Relaxed structures: amorphous Ge38Ga9Se33.4Te19.6

A learned potential made each cell by melting and quenching, and set its density. DFT then relaxed only the atoms.

A cell of the glass (Ga8Ge31Se27Te16), relaxed in r2SCAN-D3:
82
Lattice="13.2986 0 0 0 13.2986 0 0 0 13.2986" pbc="T T T"
Se 4.553 2.812 0.006
Se 9.188 7.368 0.17
Ga 2.826 4.396 0.336
Se 3.413 6.68 0.481
Ge 12.56 4.394 0.635
Ge 10.037 1.039 1.017
Ge 8.014 9.357 1.001
Se 13.126 6.777 1.051
Ga 11.105 7.851 1.609
Te 11.714 10.414 1.625
Ge 9.282 11.608 1.612
Te 6.056 12.799 1.566
Ga 3.973 1.075 1.695
Te 10.068 3.849 1.888
Se 1.285 3.749 2.132
Te 1.778 12.775 2.129
Se 6.989 8.242 3.013
Se 3.127 8.938 3.119
Se 4.419 2.548 3.499
Ge 0.749 8.079 3.588
Ge 1.467 5.594 3.836
Ge 3.008 11.281 3.91
Ge 5.374 11.917 3.858
Se 9.008 11.5 4.135
Se 11.421 1.03 4.21
Te 10.757 7.058 4.176
Ge 0.666 1.253 4.344
Se 3.833 5.497 4.438
Ge 11.124 4.324 4.54
Ga 6.975 10.225 4.472
Te 7.577 4.328 4.893
Ge 4.6 7.768 4.927
Ge 8.133 7.066 5.074
Ge 11.07 10.19 5.055
Ge 3.386 1.58 5.395
Se 0.128 4.292 5.389
Se 5.73 0.243 5.719
Ge 11.499 12.581 5.831
Ga 1.912 11.098 6.086
Se 0.991 8.863 6.252
Se 0.527 13.062 6.431
Ge 9.605 3.267 6.56
Ge 3.812 3.861 6.814
Se 6.735 9.874 6.808
Ge 3.208 7.999 6.996
Ge 6.223 4.409 7.174
Se 10.348 9.294 7.356
Ga 5.612 11.887 7.461
Se 10.251 5.465 7.622
Se 10.041 13.152 7.701
Se 2.401 5.784 7.777
Te 6.408 6.869 8.136
Se 3.218 11.523 8.115
Te 12.74 2.331 8.563
Te 7.567 2.791 8.759
Ge 10.702 11.14 8.779
Se 3.792 2.321 8.902
Ge 12.398 4.965 8.968
Ge 3.863 9.33 9.024
Ge 13.05 8.571 9.088
Se 13.024 11.129 9.241
Ge 8.696 5.217 9.668
Te 6.523 12.235 9.845
Ga 1.648 2.209 9.993
Ge 6.36 9.539 10.045
Ga 2.813 6.241 10.182
Te 5.351 5.691 10.529
Se 2.082 8.552 10.549
Ge 10.75 1.705 10.727
Ge 9.669 8.221 10.992
Ge 4.525 1.125 11.126
Te 10.863 4.447 11.313
Te 9.75 11.044 11.347
Se 2.199 0.347 11.354
Te 1.311 4.503 11.408
Se 12.077 8.145 11.393
Ge 12.393 10.796 12.037
Se 8.437 1.485 12.413
Te 12.265 0.761 12.746
Ge 8.52 3.862 12.753
Te 5.769 9.339 12.821
Ge 5.762 6.604 13.193

A cell of the glass (Ga6Ge30Se27Te16), relaxed in r2SCAN-D3:
79
Lattice="13.1636 0 0 0 13.1636 0 0 0 13.1636" pbc="T T T"
Se 11.193 12.519 0.132
Te 9.837 8.752 0.152
Te 6.739 6.792 0.383
Te 4.474 10.514 0.602
Ge 12.199 8.468 1.191
Ge 5.707 12.92 1.341
Ge 2.887 2.028 1.396
Ge 5.415 4.737 1.454
Ge 1.387 5.483 1.527
Ge 9.285 6.486 1.487
Ge 1.637 11.105 1.58
Ge 9.268 2.346 1.858
Se 0.806 3.198 1.96
Te 7.873 11.506 2.048
Se 6.767 2.736 2.1
Se 12.3 6.329 2.217
Ge 10.057 12.977 2.41
Ge 4.799 8.578 2.96
Te 12.128 10.393 2.998
Se 2.311 8.809 3.124
Te 3.906 5.755 3.278
Se 10.143 3.907 3.684
Te 8.103 7.599 3.73
Se 2.138 12.547 3.712
Ge 4.599 12.667 3.68
Ga 6.614 2.421 4.547
Ge 12.966 8.452 4.908
Ga 2.564 10.44 4.917
Se 8.358 0.815 5.003
Se 4.47 1.549 4.957
Ge 8.908 5.671 5.214
Te 12.24 0.805 5.325
Te 5.158 10.531 5.264
Ge 10.127 2.281 5.497
Te 2.015 3.89 5.768
Te 6.48 4.611 6.006
Ge 8.656 9.523 6.255
Se 1.069 9.792 6.613
Se 11.085 8.836 6.658
Te 0.344 5.81 6.829
Ge 0.82 1.906 7.008
Ge 10.436 6.255 7.36
Ge 11.735 11.215 7.377
Se 2.458 0.185 7.5
Se 9.977 3.444 7.607
Se 8.07 7.569 7.855
Se 9.047 11.422 7.947
Ga 7.581 3.322 8.011
Se 6.544 1.092 8.051
Te 3.952 7.183 8.16
Ge 4.11 2.067 8.326
Ge 1.514 6.748 9.039
Se 0.152 2.727 9.11
Te 2.635 10.453 9.686
Se 10.1 1.097 9.857
Se 12.097 10.77 9.906
Se 6.476 10.81 9.969
Ge 9.028 8.031 10.136
Ge 9.478 10.562 10.146
Ge 2.004 12.99 10.113
Ga 6.201 0.023 10.217
Te 11.114 6.452 10.249
Ge 13.046 8.438 10.199
Ge 12.632 0.74 10.33
Se 7.15 4.15 10.299
Se 4.09 1.044 10.718
Ge 4.617 7.247 10.657
Se 1.549 5.233 10.913
Ge 7.021 6.63 10.901
Ge 4.673 9.78 11.164
Ga 8.836 2.605 11.346
Ga 9.523 12.605 11.574
Se 7.502 0.705 12.18
Ge 3.004 6.281 12.587
Te 0.97 8.873 12.658
Ge 12.644 1.449 12.829
Se 4.09 3.843 12.874
Se 9.973 3.673 13.138
Se 1.657 0.244 13.153

A cell of the glass (Ga8Ge31Se27Te16), relaxed in r2SCAN-D3:
82
Lattice="13.2986 0 0 0 13.2986 0 0 0 13.2986" pbc="T T T"
Te 3.313 3.78 0.142
Ge 3.753 6.754 0.069
Ge 13.084 1.67 0.365
Te 10.466 11.743 0.362
Te 7.317 3.711 0.451
Te 3.81 10.01 0.498
Ga 6.35 10.597 0.544
Te 6.556 0.006 0.682
Ge 0.769 4.221 0.945
Ga 13.267 8.488 0.976
Se 2.96 0.401 1.715
Se 0.581 10.774 1.683
Ge 8.982 0.184 1.783
Ge 7.832 6.521 1.837
Ga 5.175 4.166 1.922
Te 10.723 4.712 1.896
Te 1.721 6.806 2.018
Ge 9.023 2.741 2.202
Se 5.241 6.561 2.169
Te 7.837 9.438 2.282
Se 11.291 8.255 2.403
Ga 5.037 0.496 2.843
Ge 11.547 10.805 2.783
Te 12.441 0.988 2.902
Ge 0.243 3.332 3.463
Se 3.766 9.633 3.835
Ge 1.875 0.321 3.949
Se 5.497 2.805 3.938
Ge 12.88 7.12 4.085
Se 8.692 12.875 4.052
Se 2.318 2.799 4.409
Ge 7.937 3.132 4.462
Ga 7.795 10.609 4.598
Se 7.971 5.542 4.731
Se 4.937 13.017 5.103
Ge 5.36 10.671 5.312
Se 0.273 9.076 5.392
Te 3.082 6.026 5.598
Ge 12.13 3.418 5.673
Ge 2.598 8.665 5.698
Te 9.7 9.214 5.727
Ge 6.029 6.779 5.816
Ge 9.754 2.412 6.262
Se 12.123 5.694 6.443
Se 9.765 0.009 6.956
Se 0.058 2.028 7.146
Ge 3.877 10.091 7.333
Se 3.889 1.879 7.366
Ge 8.021 8.243 7.452
Se 2.196 11.762 7.586
Ge 6.313 2.689 7.855
Se 5.988 5.445 7.924
Ge 7.479 13.215 8.129
Ge 3.556 5.59 8.182
Se 7.122 10.637 8.247
Ga 11.026 5.474 8.561
Te 9.554 3.275 8.758
Ga 3.195 0.109 9.009
Ge 3.377 3.273 9.252
Se 9.743 7.337 9.335
Ge 10.822 13.293 9.333
Ge 12.546 2.394 9.479
Te 11.089 10.602 9.475
Ge 4.089 9.218 9.678
Se 13.131 5.006 9.834
Te 2.368 7.267 9.763
Ge 8.633 10.751 10.158
Se 1.819 1.778 10.325
Te 5.69 3.052 10.45
Se 6.002 8.017 10.513
Se 8.522 13.17 10.494
Se 4.729 12.763 10.748
Te 0.828 11.44 10.989
Ge 8.487 5.778 11.092
Ge 3.372 10.907 11.352
Ge 7.373 9.439 11.869
Se 12.943 7.833 12.027
Ge 12.776 5.443 12.249
Se 10.962 2.108 12.415
Ge 10.516 4.52 12.545
Se 8.755 7.637 12.754
Ga 13.21 12.438 13.247

A cell of the glass (Ga8Ge31Se27Te16), relaxed in r2SCAN-D3:
82
Lattice="13.2986 0 0 0 13.2986 0 0 0 13.2986" pbc="T T T"
Se 1.251 1.282 0.03
Se 2.227 7.831 0.003
Ga 9.754 8.51 0.157
Ge 0.197 12.119 0.309
Se 9.693 6.126 0.655
Te 7.614 9.825 0.67
Te 12.203 9.282 0.9
Te 4.87 1.812 1.016
Se 2.916 11.205 1.04
Ge 12.532 5.148 1.148
Ge 11.257 1.305 1.679
Se 2.035 4.784 1.752
Ge 2.44 2.415 2.231
Se 12.772 12.82 2.629
Ge 12.782 7.384 2.68
Ge 7.756 2.875 2.849
Te 9 0.434 2.962
Se 11.973 3.468 3.014
Ge 9.35 6.387 3
Se 1.497 8.416 3.499
Te 6.842 6.569 3.596
Ge 9.734 4.121 3.833
Se 9.929 10.195 3.875
Ge 10.813 7.942 4.072
Ge 1.231 0.617 4.536
Ge 3.963 3.401 4.619
Ge 12.653 10.899 4.644
Te 5.505 9.804 4.671
Se 2.116 11.567 4.921
Se 3.818 5.804 5.032
Te 6.591 2.527 5.298
Ga 7.989 10.093 5.337
Te 0.254 5.378 5.613
Ge 5.291 12.379 5.606
Ge 8.937 0.889 5.69
Ge 1.205 7.785 5.784
Te 12.251 0.102 6.018
Se 10.055 4.401 6.235
Ge 7.241 6.435 6.204
Ge 11.083 7.12 6.387
Se 2.805 2.264 6.47
Se 7.746 12.217 6.551
Se 12.691 9.043 6.813
Ge 4.887 6.935 6.883
Ge 7.816 4.175 7.268
Te 8.689 8.343 7.274
Ge 2.332 11.118 7.313
Ge 2.907 8.497 7.436
Ge 1.185 3.748 7.524
Se 4.281 12.238 7.938
Ge 13.257 12.156 8.138
Ge 12.202 2.739 8.294
Se 11.019 11.363 8.547
Se 4.924 5.174 8.709
Te 9.605 1.46 9.149
Ge 2.541 5.18 9.116
Se 1.942 7.48 9.434
Te 0.394 0.884 9.822
Te 8.53 5.6 10.044
Se 7.591 11.893 10.146
Te 12.134 4.673 10.232
Se 5.734 8.692 10.308
Se 6.119 2.088 10.367
Ga 6.107 6.392 10.568
Ga 8.328 3.103 10.751
Ga 11.266 10.665 10.788
Te 0.66 10.326 10.851
Se 9.882 8.693 10.991
Ge 11.343 1.128 11.098
Se 3.984 12.7 11.107
Se 2.458 3.911 11.277
Ga 7.586 9.83 11.368
Ge 6.459 13.201 11.834
Ga 4.797 3.233 11.995
Ge 0.077 7.915 12.03
Ge 3.278 10.074 12.048
Ge 11.552 3.197 12.464
Te 10.674 12.441 12.635
Se 5.478 5.443 12.801
Se 9.122 2.823 12.971
Ga 3.013 5.616 12.99
Ge 3.262 13.287 13.243

A cell of the glass (Ga6Ge30Se26Te15), relaxed in r2SCAN-D3:
77
Lattice="13.0351 0 0 0 13.0351 0 0 0 13.0351" pbc="T T T"
Ga 6.568 9.525 0.127
Ga 2.674 3.669 0.185
Se 6.853 3.841 0.15
Se 6.19 11.973 0.181
Ge 8.77 2.051 0.784
Ge 8.201 6.719 1.133
Te 4.219 1.847 1.188
Se 8.771 9.242 1.162
Se 11.04 0.16 1.371
Te 2.245 5.96 1.569
Ga 12.211 2.245 1.732
Te 1.263 11.513 1.741
Se 10.402 3.905 1.896
Ga 4.583 7.205 1.873
Se 4.69 9.652 2.167
Se 12.272 8.398 2.566
Ge 2.495 0.56 2.688
Se 0.874 2.216 3.498
Ge 8.69 9.197 3.641
Se 5.771 6.706 3.908
Se 7.496 1.554 3.992
Ge 10.575 7.567 4.039
Ge 6.181 9.069 3.959
Ge 0.042 10.361 3.981
Ge 1.782 4.861 4.054
Ga 10.183 5.048 4.051
Ge 7.131 12.13 4.124
Se 9.498 11.37 4.202
Se 4.054 3.837 4.512
Se 3.758 12.977 4.603
Te 2.388 9.262 4.938
Ge 10.884 1.31 5.222
Ge 1.042 7.071 5.649
Te 11.902 3.951 5.729
Te 8.092 4.935 5.879
Te 0.027 12.944 5.937
Ge 3.087 1.906 5.98
Ge 11.903 8.298 6.01
Ge 7.66 2.322 6.19
Ge 5.104 5.001 6.445
Ge 6.042 9.671 6.373
Se 6.74 11.953 6.724
Te 8.145 8.404 7.007
Ge 2.626 10.89 7.172
Te 5.37 2.378 7.545
Ge 9.065 11.096 7.479
Te 9.516 1.206 7.642
Se 1.922 6.476 7.83
Ge 10.285 4.41 7.948
Se 4.302 9.031 7.926
Se 10.994 7.088 7.994
Ge 12.347 12.248 8.408
Se 0.621 10.032 8.474
Ge 1.708 3.44 8.749
Ge 13 6.473 9.2
Te 1.47 0.696 9.449
Te 7.226 5.052 9.527
Se 12.526 4.17 9.686
Se 4.999 12.474 9.859
Ga 5.124 10.042 9.98
Ge 8.382 11.349 10.014
Ge 5.799 3.044 10.74
Se 7.292 9.257 10.66
Te 3.393 4.512 10.812
Ge 0.881 10.151 11.007
Ge 7.032 0.174 11.203
Te 10.677 10.827 11.268
Te 0.2 7.604 11.47
Se 9.883 2.487 11.582
Ge 8.557 4.574 11.642
Se 3.424 9.637 11.639
Ge 11.321 0.232 12.016
Ge 0.797 0.43 12.029
Se 9.714 6.504 12.228
Ge 3.82 12.122 12.164
Se 0.412 2.856 12.747
Se 5.938 7.11 12.908

A cell of the glass (Ga8Ge31Se27Te16), relaxed in r2SCAN-D3:
82
Lattice="13.2986 0 0 0 13.2986 0 0 0 13.2986" pbc="T T T"
Se 9.506 3.238 0.152
Se 10.641 8.037 0.167
Ge 6.646 0.547 0.279
Ge 2.997 9.827 0.417
Ga 13.079 11.763 0.383
Te 0.922 5.976 0.663
Se 10.708 11.782 0.71
Ge 3.461 2.996 1.239
Se 0.59 9.553 1.268
Te 4.555 7.886 1.384
Ge 11.736 4.956 1.636
Te 6.057 3.435 1.748
Ge 3.185 12.106 1.767
Se 0.916 13.102 2.131
Ge 6.751 10.638 2.303
Ge 10.982 9.118 2.413
Ge 7.135 6.756 2.74
Se 7.882 12.951 2.91
Ge 10.363 0.299 3.039
Se 8.432 8.98 2.994
Se 12.493 3.169 3.279
Te 11.609 6.729 3.667
Se 2.355 6.614 4.081
Ge 10.351 2.592 4.192
Te 4.015 12.675 4.271
Te 8.452 4.498 4.374
Ga 0.402 12.235 4.437
Se 1.348 10.084 4.463
Se 4.204 3.219 4.662
Ga 6.567 12.823 4.876
Ge 0.307 5.552 5.094
Ge 4.784 9.795 5.088
Te 11.166 12.089 5.198
Ge 3.969 5.498 5.339
Te 6.081 7.028 5.278
Se 0.995 0.948 5.738
Se 7.004 10.759 6.085
Se 9.395 7.84 6.546
Se 10.583 2.24 6.647
Ge 9.473 5.484 6.619
Se 6.875 1.104 6.676
Ga 1.401 9.479 6.745
Ge 4.678 2.243 6.812
Ge 2.971 0.433 7.196
Ge 12.245 0.385 7.236
Ge 11.674 4.369 7.175
Te 0.142 7.289 7.255
Se 3.76 9.434 7.393
Se 3.526 5.576 7.737
Ge 1.306 3.96 7.869
Ge 11.096 8.503 8.136
Ge 6.574 12.178 8.143
Se 0.777 11.331 8.257
Te 7.634 4.61 8.391
Ge 3.309 11.562 8.74
Te 9.296 12.45 8.671
Ge 4.84 3.796 8.825
Te 2.173 1.807 9.329
Ge 11.297 4.55 9.657
Ga 8.018 6.696 9.885
Te 7.061 9.092 9.906
Se 0.435 5.168 9.977
Ge 9.577 10.036 10.133
Se 10.492 6.864 10.179
Ge 12.607 10.976 10.29
Se 3.646 7.389 10.599
Se 0.37 8.672 10.788
Ge 9.396 0.759 10.897
Te 6.823 1.653 10.955
Ge 2.788 9.598 11.078
Ga 10.922 2.844 11.492
Se 0.83 12.313 11.664
Ge 9.357 11.776 12.006
Ga 1.058 4.137 12.053
Se 3.59 4.001 12.215
Se 7.063 5.985 12.168
Ga 4.583 6.376 12.497
Se 12.97 2.331 12.685
Ge 7.306 3.652 12.74
Te 6.881 11.159 12.914
Ge 12.925 8.016 12.985
Te 3.894 0.547 13.225
